Relaxed structures from a DFT study of interstitial H near the interface of orthorhombic Hf0.5Zr0.5O2(100) on amorphous SiO2

They can include metastable forms and reference structures, such as a clean host or a free molecule. Learned potentials proposed many of the starting structures, and made any amorphous part.

A periodic cell (HHf25O174Si37Zr25, net moment 1 μB), relaxed in r2SCAN:
262
Lattice="11.3069 0 0 0.0483 11.343 0 0 0 25.8547" pbc="T T T"
O 2.926 5.965 0.139
O 9.701 7.959 0.061
O 11.199 10.233 0.066
O 6.759 0.991 0.216
O 4.962 7.625 0.215
O 7.29 8.792 0.234
O 9.313 1.877 0.263
O 4.881 4.101 0.288
O 0.386 6.78 0.302
O 2.458 10.902 0.36
Zr 9.131 4.105 0.909
Zr 2.396 1.826 0.975
Hf 1.099 4.977 0.982
Hf 3.562 9.292 1.035
Zr 11.284 8.571 1.241
Zr 6.85 10.579 1.323
Hf 10.461 0.612 1.446
Hf 5.964 2.698 1.425
Zr 4.609 5.924 1.393
Hf 8.22 7.33 1.448
O 8.818 10.768 1.75
O 4.239 1.608 1.781
O 10.95 3.643 1.796
O 6.592 6.15 1.786
O 1.885 8.44 1.871
O 7.68 3.291 2.446
O 5.247 10.078 2.398
O 0.933 1.079 2.467
O 2.033 3.391 2.451
O 9.004 5.51 2.489
O 3.106 5.585 2.645
O 4.184 7.839 2.624
O 9.873 7.935 2.609
O 11.036 10.233 2.703
O 6.455 1.032 2.768
O 5.209 4.094 2.844
O 0.662 6.162 2.929
O 7.432 8.836 2.879
O 2.983 10.729 3.04
O 9.783 1.621 3.119
Zr 4.562 0.496 3.632
Zr 0.242 2.859 3.627
Zr 7.098 5.168 3.622
Zr 2.395 7.343 3.636
Zr 9.262 9.725 3.73
Hf 3.415 4.081 4.018
Hf 10.255 6.316 4.024
Hf 5.649 8.589 3.972
Hf 1.237 10.897 4.002
Hf 7.945 1.831 4.052
O 3.497 2.002 4.457
O 10.334 4.237 4.519
O 5.769 6.544 4.465
O 1.22 8.804 4.495
O 8.085 11.121 4.54
O 0.503 1.296 5.047
O 5.068 10.342 5.037
O 7.294 3.57 5.089
O 2.747 5.821 5.119
O 9.547 8.118 5.079
O 1.679 3.566 5.237
O 3.907 8.11 5.239
O 8.499 5.824 5.253
O 10.71 10.398 5.287
O 6.179 1.304 5.355
O 4.686 4.252 5.687
O 0.18 6.536 5.709
O 6.957 8.808 5.652
O 2.481 11.099 5.719
O 9.169 2.019 5.771
Zr 2.307 1.818 6.302
Zr 9.102 4.085 6.317
Zr 4.574 6.357 6.264
Zr 0.062 8.637 6.283
Zr 6.851 10.901 6.302
Hf 10.367 0.643 6.632
Hf 8.12 7.431 6.599
Hf 3.647 9.692 6.62
Hf 5.867 2.897 6.665
Hf 1.356 5.148 6.661
O 6.428 6.228 7.104
O 1.922 8.571 7.129
O 4.138 1.75 7.19
O 10.953 3.984 7.176
O 8.679 10.841 7.181
O 0.83 1.137 7.616
O 7.627 3.442 7.748
O 3.141 5.666 7.695
O 9.888 7.962 7.656
O 5.401 10.246 7.668
O 11.033 10.227 7.844
O 1.993 3.403 7.948
O 8.775 5.702 7.862
O 4.28 7.992 7.857
O 6.531 1.17 7.994
O 0.748 6.281 8.346
O 7.505 8.578 8.323
O 9.766 1.763 8.439
O 5.233 3.969 8.424
O 3.062 10.826 8.384
Zr 6.937 5.237 8.926
Zr 2.506 7.446 8.882
Zr 9.212 9.754 8.902
Zr 4.745 0.659 8.976
Zr 0.177 2.902 8.97
Hf 10.207 6.44 9.194
Hf 1.217 10.841 9.159
Hf 5.696 8.724 9.297
Hf 7.929 1.947 9.37
Hf 3.421 4.06 9.356
O 5.69 6.629 9.689
O 1.207 8.782 9.656
O 10.304 4.374 9.833
O 3.524 1.987 9.997
O 8.28 11.293 9.983
O 0.626 1.228 10.13
O 9.604 8.174 10.247
O 2.723 5.844 10.268
O 5.151 10.48 10.272
O 7.294 3.724 10.434
O 8.407 5.999 10.418
O 10.711 10.399 10.38
O 1.597 3.565 10.643
O 3.889 8.225 10.55
O 6.184 1.476 10.651
O 7.023 8.968 10.945
O 11.311 6.567 11.03
O 4.657 4.316 11.063
O 2.258 10.853 11.136
O 9.162 2.227 11.164
Zr 2.179 1.573 11.532
Zr 9.04 4.303 11.515
Zr 4.453 6.425 11.462
Zr 0.143 8.688 11.461
Hf 10.001 0.434 11.686
Zr 6.747 10.98 11.7
Hf 8.242 7.584 11.849
Hf 1.232 5.288 11.869
Hf 5.904 3.067 12.13
O 6.388 6.403 12.169
O 1.84 8.246 12.302
Hf 3.363 9.531 12.318
O 10.866 4.015 12.533
O 0.27 1.502 12.634
O 8.474 11.128 12.612
O 3.008 5.828 12.854
O 9.896 8.21 12.897
O 3.477 1.007 12.981
O 8.783 5.837 13.016
O 10.987 10.356 12.965
O 5.175 10.406 13.111
O 6.091 1.29 13.164
O 4.619 7.773 13.196
O 1.895 3.297 13.285
O 7.45 3.836 13.251
Si 0.281 2.895 13.432
O 7.293 8.324 13.539
O 4.535 3.442 13.6
Si 6.111 7.272 13.582
Si 4.797 0.521 13.804
O 0.795 5.877 13.795
Si 10.343 9.304 14.034
Si 7.815 5.18 14.165
O 2.708 9.887 14.182
Si 2.275 6.143 14.343
Si 3.161 3.527 14.404
O 6.495 6.059 14.635
O 0.312 8.738 14.835
O 11.043 2.708 14.893
O 9.209 9.615 15.145
O 2.884 4.903 15.198
O 2.544 7.463 15.209
Si 1.884 8.949 15.189
O 4.751 0.676 15.432
O 2.851 2.362 15.493
O 8.697 4.984 15.502
O 0.361 0.294 15.978
Si 11.067 1.77 16.207
Si 4.087 1.833 16.387
O 9.534 7.352 16.456
O 9.512 1.578 16.607
O 5.048 3.149 16.56
Si 9.226 8.942 16.635
Si 9.418 5.766 16.736
O 1.8 9.563 16.708
O 10.812 5.005 17.071
Si 0.555 10.498 17.151
O 0.551 2.622 17.331
O 7.491 3.062 17.346
O 7.8 9.132 17.436
O 10.461 9.684 17.404
Si 6.03 3.569 17.774
O 3.652 1.399 17.895
Si 8.701 2.159 17.873
Si 11.089 3.8 18.136
O 8.633 5.565 18.119
O 6.088 5.146 18.169
O 0.858 11.336 18.508
O 8.09 0.918 18.694
O 9.737 3.085 18.72
Si 7.089 8.897 18.902
Si 7.337 5.795 19.016
O 5.551 2.731 19.073
O 5.474 9.045 19.18
O 7.319 7.364 19.32
Si 4.239 1.832 19.364
O 0.674 4.311 19.356
O 1.306 6.88 19.694
O 7.802 9.934 19.918
Si 8.453 0.039 19.995
Si 0.322 10.929 19.977
O 4.687 0.506 20.145
O 0.57 9.351 20.052
O 10.075 11.223 20.123
O 3.291 2.638 20.427
O 7.476 5.027 20.426
Si 1.168 5.421 20.388
O 3.101 8.721 20.413
Si 1.567 8.222 20.569
Si 4.707 8.776 20.606
O 2.627 5.074 20.961
O 1.007 0.407 21.14
O 5.082 4.34 21.237
O 7.972 0.857 21.277
O 5.207 7.417 21.341
Si 3.57 3.885 21.461
Si 4.684 0.134 21.726
Si 6.595 4.587 21.701
O 0.177 5.529 21.669
O 5.091 9.914 21.702
O 1.092 7.941 22.098
O 7.226 3.23 22.286
O 3.262 0.368 22.399
Si 7.23 1.631 22.445
Si 1.69 0.615 22.572
O 5.728 1.05 22.553
O 6.524 5.742 22.84
Si 0.469 6.626 22.837
Si 5.487 6.994 22.883
O 1.394 2.104 23.147
O 3.385 3.651 23.069
O 4.124 6.613 23.649
O 10.425 6.796 23.696
O 6.181 8.199 23.732
O 1.21 10.892 23.682
O 8.065 1.352 23.804
O 1.641 6.187 23.844
Si 2.479 2.822 24.147
Si 2.855 6.913 24.652
O 3.317 1.734 24.978
O 2.705 8.446 25.133
H 4.906 4.106 25.178
Si 5.907 8.649 25.242
Si 7.912 1.847 25.309
Si 10.203 6.445 25.28
Si 1.131 11.067 25.273
O 1.859 3.571 25.499
O 10.706 4.803 25.529
O 5.234 10.072 25.631
O 7.373 3.342 25.663
O 0.592 1.2 25.78
O 8.639 5.883 25.768

A periodic cell (HHf25O174Si37Zr25, charge +1), relaxed in r2SCAN:
262
Lattice="11.3069 0 0 0.0483 11.343 0 0 0 25.8547" pbc="T T T"
O 11.188 10.313 0.038
O 6.749 1.022 0.149
O 2.861 6.054 0.189
O 7.207 8.94 0.218
O 9.314 1.883 0.284
O 0.296 6.797 0.331
O 4.911 7.787 0.255
O 4.89 4.159 0.41
O 2.464 10.946 0.355
Zr 9.107 4.133 0.941
Hf 1.07 4.981 0.927
Zr 2.43 1.883 0.956
Hf 3.466 9.296 1.136
Zr 11.264 8.636 1.176
Zr 4.633 5.881 1.304
Hf 5.915 2.804 1.358
Hf 8.214 7.437 1.399
Zr 6.941 10.73 1.377
Hf 10.509 0.655 1.452
O 4.268 1.608 1.758
O 10.915 3.693 1.811
O 8.868 10.761 1.776
O 6.575 6.269 1.858
O 1.825 8.443 1.901
O 5.286 10.082 2.282
O 7.701 3.333 2.425
O 2.033 3.446 2.42
O 0.975 1.117 2.467
O 8.881 5.646 2.567
O 9.899 7.952 2.556
O 3.242 5.597 2.691
O 4.125 7.927 2.683
O 11.073 10.255 2.692
O 6.501 1.022 2.752
O 0.708 6.116 2.929
O 7.475 8.788 2.908
O 5.312 4.033 3
O 3.009 10.709 2.999
O 9.81 1.645 3.116
Zr 4.588 0.512 3.602
Zr 0.279 2.883 3.63
Zr 7.07 5.132 3.66
Zr 2.403 7.316 3.667
Zr 9.318 9.719 3.758
Hf 5.651 8.596 3.942
Hf 7.972 1.841 4.041
Hf 3.453 4.088 4.035
Hf 10.313 6.311 4.018
Hf 1.27 10.904 4.003
O 3.504 1.993 4.43
O 10.335 4.258 4.503
O 5.842 6.555 4.457
O 1.262 8.816 4.509
O 8.125 11.128 4.518
O 0.52 1.305 5.036
O 5.091 10.344 4.981
O 7.311 3.582 5.064
O 2.769 5.822 5.143
O 9.593 8.105 5.057
O 1.699 3.571 5.23
O 8.486 5.849 5.217
O 6.205 1.311 5.335
O 3.964 8.094 5.272
O 10.744 10.401 5.284
O 6.988 8.824 5.639
O 4.707 4.266 5.71
O 0.214 6.537 5.7
O 2.513 11.104 5.702
O 9.182 2.037 5.763
Zr 2.321 1.82 6.303
Zr 9.12 4.107 6.32
Zr 4.591 6.364 6.307
Zr 0.095 8.642 6.299
Zr 6.874 10.902 6.287
Hf 10.379 0.656 6.633
Hf 8.133 7.446 6.599
Hf 3.668 9.692 6.618
Hf 5.878 2.89 6.677
Hf 1.381 5.149 6.68
O 6.45 6.245 7.104
O 1.949 8.576 7.132
O 4.155 1.754 7.177
O 10.967 3.989 7.162
O 8.698 10.846 7.165
O 0.849 1.141 7.606
O 9.906 7.968 7.645
O 5.419 10.251 7.641
O 7.644 3.448 7.729
O 3.166 5.672 7.71
O 8.795 5.708 7.848
O 11.052 10.236 7.84
O 2.009 3.41 7.945
O 4.297 7.997 7.87
O 6.546 1.176 7.984
O 0.766 6.289 8.341
O 7.524 8.586 8.314
O 9.783 1.765 8.427
O 5.253 3.967 8.426
O 3.08 10.83 8.374
Zr 6.958 5.237 8.933
Zr 2.527 7.454 8.905
Zr 9.231 9.76 8.904
Zr 4.764 0.66 8.974
Zr 0.194 2.904 8.974
Hf 10.224 6.443 9.196
Hf 1.238 10.842 9.163
Hf 5.719 8.722 9.3
Hf 7.947 1.946 9.37
Hf 3.44 4.059 9.37
O 5.709 6.627 9.686
O 1.219 8.785 9.653
O 10.32 4.376 9.824
O 3.541 1.986 9.991
O 8.292 11.294 9.968
O 0.645 1.232 10.123
O 9.619 8.178 10.24
O 2.738 5.846 10.273
O 5.176 10.482 10.253
O 7.315 3.724 10.426
O 8.426 6 10.413
O 10.727 10.404 10.38
O 6.201 1.477 10.643
O 1.615 3.566 10.64
O 3.908 8.227 10.552
O 7.042 8.968 10.94
O 11.324 6.567 11.028
O 4.675 4.318 11.062
O 2.273 10.852 11.133
O 9.182 2.225 11.155
Zr 2.196 1.571 11.536
Zr 9.057 4.303 11.517
Zr 4.467 6.428 11.47
Zr 0.154 8.69 11.467
Hf 10.023 0.435 11.692
Zr 6.761 10.98 11.697
Hf 1.246 5.29 11.876
Hf 8.256 7.584 11.853
Hf 5.92 3.066 12.135
O 6.402 6.41 12.166
O 1.853 8.241 12.296
Hf 3.372 9.531 12.336
O 10.882 4.011 12.53
O 0.291 1.501 12.63
O 8.488 11.128 12.602
O 3.025 5.827 12.858
O 9.91 8.21 12.897
O 3.495 0.997 12.977
O 8.796 5.836 13.014
O 11 10.353 12.969
O 5.193 10.404 13.106
O 6.109 1.287 13.157
O 7.466 3.837 13.246
O 4.631 7.777 13.197
O 1.912 3.296 13.281
Si 0.298 2.893 13.433
O 7.308 8.328 13.536
O 4.547 3.434 13.595
Si 6.125 7.276 13.584
Si 4.818 0.519 13.802
O 0.812 5.873 13.796
Si 10.355 9.301 14.041
Si 7.827 5.181 14.168
O 2.717 9.882 14.191
Si 3.175 3.52 14.406
Si 2.291 6.137 14.35
O 6.505 6.06 14.631
O 0.325 8.728 14.834
O 11.061 2.7 14.89
O 9.22 9.611 15.15
O 2.899 4.895 15.2
O 2.56 7.458 15.213
Si 1.894 8.94 15.2
O 4.775 0.678 15.427
O 2.862 2.349 15.485
O 8.702 4.986 15.507
O 0.372 0.283 15.982
Si 11.074 1.758 16.205
Si 4.102 1.831 16.382
O 9.543 7.35 16.456
O 9.515 1.566 16.587
O 5.045 3.161 16.552
Si 9.232 8.938 16.641
Si 9.426 5.765 16.743
O 1.806 9.552 16.718
O 10.815 4.994 17.064
Si 0.562 10.49 17.158
O 0.55 2.61 17.335
O 7.493 3.063 17.307
O 7.804 9.122 17.442
O 10.467 9.678 17.411
Si 8.692 2.15 17.844
Si 6.042 3.58 17.756
O 3.677 1.386 17.889
Si 11.077 3.788 18.131
O 8.651 5.573 18.135
O 6.111 5.152 18.166
O 0.871 11.322 18.515
O 8.07 0.911 18.661
O 9.721 3.072 18.703
Si 7.089 8.894 18.907
Si 7.352 5.797 19.03
O 5.572 2.74 19.056
O 5.468 9.035 19.177
Si 4.262 1.844 19.347
O 7.321 7.366 19.342
O 0.64 4.301 19.365
O 1.238 6.887 19.693
O 7.793 9.945 19.918
Si 8.44 0.054 19.973
Si 0.31 10.949 19.983
O 4.739 0.533 20.148
O 0.53 9.37 20.103
O 10.066 11.266 20.112
O 3.296 2.644 20.396
O 7.485 5.034 20.447
Si 1.126 5.423 20.383
O 3.067 8.71 20.374
Si 1.532 8.223 20.567
Si 4.671 8.757 20.581
O 2.593 5.088 20.941
O 1.007 0.443 21.132
O 5.056 4.4 21.147
O 7.947 0.884 21.247
O 5.15 7.402 21.338
Si 3.562 3.909 21.411
Si 4.693 0.123 21.707
Si 6.552 4.594 21.686
O 0.153 5.52 21.681
O 5.043 9.89 21.69
O 1.098 7.925 22.108
O 7.119 3.213 22.279
O 3.277 0.381 22.392
Si 7.218 1.623 22.442
Si 1.703 0.656 22.553
O 5.758 0.937 22.622
O 6.455 5.731 22.845
Si 0.441 6.623 22.837
Si 5.43 6.984 22.876
O 3.425 3.674 23.019
O 1.438 2.141 23.144
O 4.069 6.71 23.691
O 10.387 6.808 23.685
O 6.178 8.187 23.713
O 1.225 10.94 23.673
O 8.106 1.393 23.782
O 1.586 6.199 23.889
Si 2.553 2.859 24.12
Si 2.783 6.971 24.679
H 4.861 10.834 24.747
O 3.359 1.743 24.96
O 2.597 8.5 25.175
Si 5.878 8.679 25.19
Si 7.938 1.888 25.284
Si 10.163 6.467 25.266
Si 1.144 11.129 25.258
O 5.131 10.171 25.4
O 1.905 3.603 25.47
O 10.667 4.812 25.505
O 7.428 3.386 25.645
O 0.617 1.262 25.784
O 8.62 5.924 25.818
O 9.645 8.028 25.851

A periodic cell (HHf25O174Si37Zr25, charge +1), relaxed in r2SCAN:
262
Lattice="11.3069 0 0 0.0483 11.343 0 0 0 25.8547" pbc="T T T"
O 11.159 10.303 0.018
O 2.861 6.032 0.149
O 6.74 1.076 0.167
O 4.918 7.697 0.23
O 7.241 8.865 0.246
O 9.304 1.901 0.269
O 0.332 6.828 0.288
O 4.866 4.122 0.405
O 2.413 10.945 0.36
H 4.412 0.892 0.685
Zr 2.248 1.929 0.912
Zr 9.143 4.142 0.934
Hf 1.089 5.044 0.935
Hf 3.511 9.299 1.06
Zr 11.276 8.639 1.174
Hf 5.994 2.843 1.337
Zr 4.637 5.865 1.274
Zr 6.851 10.687 1.294
Hf 10.439 0.627 1.44
Hf 8.222 7.407 1.387
O 4.271 1.431 1.491
O 8.799 10.76 1.741
O 10.952 3.676 1.791
O 6.591 6.192 1.838
O 1.837 8.447 1.882
O 0.923 1.107 2.438
O 7.724 3.344 2.423
O 2.063 3.42 2.411
O 5.342 10.1 2.432
O 9.912 7.941 2.549
O 8.905 5.625 2.561
O 6.42 1.098 2.735
O 3.228 5.603 2.661
O 4.149 7.942 2.655
O 11.033 10.253 2.681
O 0.704 6.114 2.906
O 7.486 8.683 2.944
O 5.297 3.992 2.985
O 3.015 10.728 2.997
O 9.78 1.638 3.104
Zr 0.261 2.873 3.624
Zr 2.428 7.34 3.634
Zr 4.613 0.46 3.67
Zr 7.073 5.126 3.652
Zr 9.278 9.7 3.737
Hf 7.94 1.823 4.026
Hf 3.449 4.096 4.018
Hf 10.313 6.314 4.008
Hf 5.66 8.582 3.963
Hf 1.264 10.89 3.973
O 3.511 1.995 4.353
O 5.819 6.528 4.444
O 10.334 4.25 4.492
O 1.25 8.814 4.491
O 8.069 11.108 4.489
O 0.517 1.293 5.013
O 5.07 10.337 5.039
O 7.294 3.566 5.054
O 2.758 5.826 5.123
O 9.578 8.1 5.052
O 1.697 3.561 5.211
O 8.478 5.838 5.202
O 6.187 1.293 5.339
O 3.951 8.089 5.259
O 10.719 10.396 5.267
O 9.168 2.022 5.745
O 4.688 4.255 5.705
O 0.201 6.533 5.694
O 6.973 8.816 5.655
O 2.509 11.104 5.681
Zr 2.314 1.813 6.28
Zr 9.111 4.093 6.307
Zr 4.578 6.356 6.297
Zr 0.08 8.644 6.28
Zr 6.868 10.895 6.308
Hf 10.375 0.65 6.617
Hf 8.13 7.435 6.597
Hf 3.653 9.688 6.628
Hf 5.866 2.888 6.669
Hf 1.375 5.146 6.661
O 10.96 3.981 7.142
O 6.441 6.236 7.091
O 1.934 8.572 7.121
O 4.145 1.739 7.155
O 8.696 10.843 7.154
O 0.848 1.142 7.586
O 9.902 7.966 7.638
O 7.636 3.443 7.718
O 3.156 5.668 7.697
O 5.412 10.243 7.66
O 8.79 5.702 7.835
O 11.045 10.236 7.828
O 2.003 3.408 7.928
O 4.286 7.991 7.86
O 6.537 1.171 7.979
O 0.759 6.278 8.331
O 7.519 8.581 8.309
O 9.777 1.764 8.412
O 5.243 3.958 8.415
O 3.069 10.827 8.366
Zr 6.95 5.234 8.923
Zr 2.514 7.45 8.894
Zr 9.225 9.757 8.898
Zr 4.757 0.657 8.974
Zr 0.188 2.905 8.958
Hf 10.219 6.441 9.186
Hf 1.227 10.843 9.155
Hf 5.71 8.722 9.298
Hf 7.943 1.946 9.362
Hf 3.429 4.057 9.359
O 1.21 8.786 9.642
O 5.702 6.625 9.673
O 10.311 4.375 9.808
O 3.53 1.985 9.976
O 8.285 11.294 9.955
O 0.634 1.234 10.11
O 9.613 8.178 10.231
O 2.731 5.846 10.262
O 5.157 10.483 10.261
O 7.308 3.724 10.415
O 8.418 6.001 10.4
O 10.72 10.405 10.369
O 3.901 8.225 10.538
O 6.194 1.477 10.636
O 1.609 3.567 10.625
O 7.035 8.973 10.929
O 4.667 4.318 11.05
O 11.318 6.569 11.015
O 9.176 2.228 11.142
O 2.264 10.857 11.123
Zr 2.189 1.574 11.526
Zr 9.049 4.307 11.506
Zr 4.46 6.427 11.459
Zr 0.149 8.691 11.46
Hf 10.02 0.439 11.681
Zr 6.753 10.984 11.695
Hf 8.251 7.588 11.842
Hf 1.242 5.293 11.866
Hf 5.913 3.071 12.13
O 6.394 6.416 12.153
O 1.85 8.246 12.283
Hf 3.371 9.535 12.324
O 10.878 4.018 12.511
O 0.287 1.509 12.619
O 8.483 11.136 12.59
O 3.018 5.836 12.848
O 9.901 8.219 12.886
O 3.492 1.01 12.964
O 8.79 5.842 13
O 10.995 10.36 12.954
O 5.186 10.412 13.105
O 6.103 1.294 13.152
O 7.462 3.845 13.235
O 4.625 7.785 13.182
O 1.906 3.307 13.268
Si 0.292 2.903 13.42
O 7.3 8.335 13.522
O 4.542 3.45 13.585
Si 6.118 7.283 13.572
Si 4.81 0.529 13.8
O 0.804 5.884 13.782
Si 10.345 9.313 14.03
Si 7.823 5.191 14.158
O 2.706 9.893 14.173
Si 2.282 6.152 14.339
Si 3.17 3.535 14.395
O 6.498 6.067 14.617
O 0.315 8.738 14.821
O 11.045 2.72 14.873
O 9.209 9.635 15.131
O 2.891 4.911 15.188
O 2.549 7.473 15.2
Si 1.882 8.957 15.188
O 4.765 0.693 15.422
O 2.859 2.366 15.474
O 8.7 5.006 15.495
O 0.359 0.31 15.962
Si 11.066 1.787 16.194
Si 4.098 1.852 16.378
O 9.518 7.38 16.443
O 5.047 3.178 16.542
O 9.509 1.6 16.584
Si 9.214 8.97 16.628
Si 9.414 5.794 16.734
O 1.793 9.578 16.7
O 10.81 5.034 17.054
Si 0.55 10.519 17.14
O 0.55 2.647 17.31
O 7.493 3.099 17.313
O 7.79 9.172 17.426
O 10.456 9.706 17.391
Si 8.695 2.188 17.846
Si 6.035 3.606 17.753
O 3.665 1.419 17.883
Si 11.086 3.825 18.115
O 8.635 5.599 18.12
O 6.094 5.181 18.155
O 0.804 0.017 18.492
O 8.074 0.95 18.662
O 9.734 3.11 18.696
Si 7.076 8.941 18.895
Si 7.334 5.835 19.012
O 5.561 2.768 19.053
O 5.461 9.093 19.177
Si 4.249 1.874 19.346
O 0.671 4.34 19.333
O 7.304 7.407 19.305
O 1.269 6.925 19.675
O 7.791 9.98 19.909
Si 8.438 0.088 19.973
Si 0.305 10.975 19.962
O 4.702 0.56 20.145
O 0.538 9.396 20.064
O 10.062 11.284 20.109
O 3.291 2.691 20.389
O 7.472 5.087 20.433
Si 1.154 5.46 20.358
O 3.075 8.762 20.396
Si 1.542 8.262 20.555
Si 4.682 8.824 20.595
O 2.619 5.133 20.927
O 1.004 0.464 21.111
O 7.952 0.926 21.244
O 5.074 4.408 21.199
O 5.179 7.47 21.343
Si 3.565 3.942 21.416
O 0.166 5.549 21.647
Si 4.681 0.184 21.722
Si 6.575 4.653 21.7
O 5.056 9.957 21.7
O 1.077 7.964 22.088
O 7.194 3.29 22.288
O 3.258 0.443 22.388
Si 7.22 1.691 22.421
Si 1.684 0.679 22.539
O 5.735 1.075 22.568
O 6.491 5.808 22.842
Si 0.443 6.648 22.808
Si 5.452 7.055 22.884
O 3.378 3.699 23.02
O 1.381 2.16 23.128
O 1.201 10.948 23.65
O 4.078 6.706 23.654
O 10.389 6.808 23.665
O 6.138 8.265 23.747
O 8.087 1.417 23.773
O 1.595 6.224 23.851
Si 2.495 2.88 24.1
Si 2.805 6.968 24.645
O 3.264 1.759 24.963
Si 10.176 6.481 25.248
O 2.63 8.495 25.159
Si 5.852 8.725 25.249
Si 1.117 11.113 25.234
Si 7.929 1.91 25.27
O 1.832 3.62 25.453
O 10.69 4.838 25.518
O 7.433 3.417 25.648
O 5.186 10.155 25.658
O 0.555 1.252 25.75
O 8.636 5.913 25.798
O 9.66 8.017 25.851
